Relaxed crystal structures

CaAl2O4 (R-3m), relaxed in r2SCAN:
{"group": "R-3m", "cell": {"a": 3.301, "c": 24.983}, "sites": [["Ca", "3a", 0, 0, 0], ["Al", "6c", 0, 0, 0.2139], ["O", "6c", 0, 0, 0.2816], ["O", "6c", 0, 0, 0.1348]]}

Ca3Lu2O6 (P-3m1), relaxed in r2SCAN:
{"group": "P-3m1", "cell": {"a": 3.479, "c": 14.081}, "sites": [["Ca", "1a", 0, 0, 0], ["Ca", "2d", "2/3", "1/3", 0.1937], ["Lu", "2d", "1/3", "2/3", 0.394], ["O", "2d", "1/3", "2/3", 0.0968], ["O", "2c", 0, 0, 0.2889], ["O", "2d", "2/3", "1/3", 0.4397]]}

Ca3Y2O6 (P-3m1), relaxed in r2SCAN:
{"group": "P-3m1", "cell": {"a": 3.529, "c": 14.175}, "sites": [["Ca", "1a", 0, 0, 0], ["Ca", "2d", "2/3", "1/3", 0.1907], ["Y", "2d", "1/3", "2/3", 0.3916], ["O", "2d", "1/3", "2/3", 0.0953], ["O", "2c", 0, 0, 0.2847], ["O", "2d", "2/3", "1/3", 0.4388]]}

Ca6Sc2O9 (P-3m1), relaxed in r2SCAN:
{"group": "P-3m1", "cell": {"a": 3.383, "c": 22.184}, "sites": [["O", "1a", 0, 0, 0], ["Ca", "2d", "1/3", "2/3", 0.0625], ["O", "2d", "2/3", "1/3", 0.1249], ["Ca", "2c", 0, 0, 0.1874], ["O", "2d", "1/3", "2/3", 0.2499], ["Ca", "2d", "2/3", "1/3", 0.3124], ["O", "2c", 0, 0, 0.3735], ["Sc", "2d", "1/3", "2/3", 0.4372], ["O", "2d", "2/3", "1/3", 0.4626]]}

Ca6Lu2O9 (P-3m1), relaxed in r2SCAN:
{"group": "P-3m1", "cell": {"a": 3.45, "c": 22.4}, "sites": [["O", "1a", 0, 0, 0], ["Ca", "2d", "1/3", "2/3", 0.0612], ["O", "2d", "2/3", "1/3", 0.1223], ["Ca", "2c", 0, 0, 0.1835], ["O", "2d", "1/3", "2/3", 0.2447], ["Ca", "2d", "2/3", "1/3", 0.3059], ["O", "2c", 0, 0, 0.3661], ["Lu", "2d", "1/3", "2/3", 0.4325], ["O", "2d", "2/3", "1/3", 0.462]]}

Ca6Y2O9 (P-3m1), relaxed in r2SCAN:
{"group": "P-3m1", "cell": {"a": 3.483, "c": 22.502}, "sites": [["O", "1a", 0, 0, 0], ["Ca", "2d", "1/3", "2/3", 0.0605], ["O", "2d", "2/3", "1/3", 0.1211], ["Ca", "2c", 0, 0, 0.1816], ["O", "2d", "1/3", "2/3", 0.2421], ["Ca", "2d", "2/3", "1/3", 0.3027], ["O", "2c", 0, 0, 0.3625], ["Y", "2d", "1/3", "2/3", 0.4303], ["O", "2d", "2/3", "1/3", 0.4612]]}

Ca4Lu2O7 (R-3m), relaxed in r2SCAN:
{"group": "R-3m", "cell": {"a": 3.467, "c": 50.563}, "sites": [["O", "3a", 0, 0, 0], ["Ca", "6c", 0, 0, 0.3604], ["O", "6c", 0, 0, 0.2793], ["Ca", "6c", 0, 0, 0.0811], ["O", "6c", 0, 0, 0.441], ["Lu", "6c", 0, 0, 0.1963], ["O", "6c", 0, 0, 0.1498]]}

Ca4Lu2O7 (Cmcm), relaxed in r2SCAN:
{"group": "Cmcm", "cell": {"a": 3.279, "b": 11.056, "c": 19.473}, "sites": [["Ca", "4a", 0, 0, 0], ["Ca", "8f", 0, 0.272, 0.0765], ["Lu", "8f", 0, 0.5387, 0.155], ["Ca", "4c", 0, 0.7921, 0.25], ["O", "8f", 0, 0.6346, 0.0401], ["O", "8f", 0, 0.918, 0.111], ["O", "8f", 0, 0.168, 0.1762], ["O", "4c", 0, 0.4401, 0.25]]}

Ca4Lu2O7 (P-1), relaxed in r2SCAN:
{"group": "P-1", "cell": {"a": 5.805, "b": 5.759, "c": 5.852, "alpha": 101.27, "beta": 98.25, "gamma": 99.59}, "sites": [["Lu", "2i", 0.2747, 0.1403, 0.5688], ["Ca", "2i", 0.5673, 0.2712, 0.1355], ["Ca", "2i", 0.1381, 0.5545, 0.2677], ["O", "2i", 0.9311, 0.2074, 0.3934], ["O", "2i", 0.3939, 0.9266, 0.2478], ["O", "2i", 0.2298, 0.3742, 0.9032], ["O", "1h", 0.5, 0.5, 0.5]]}
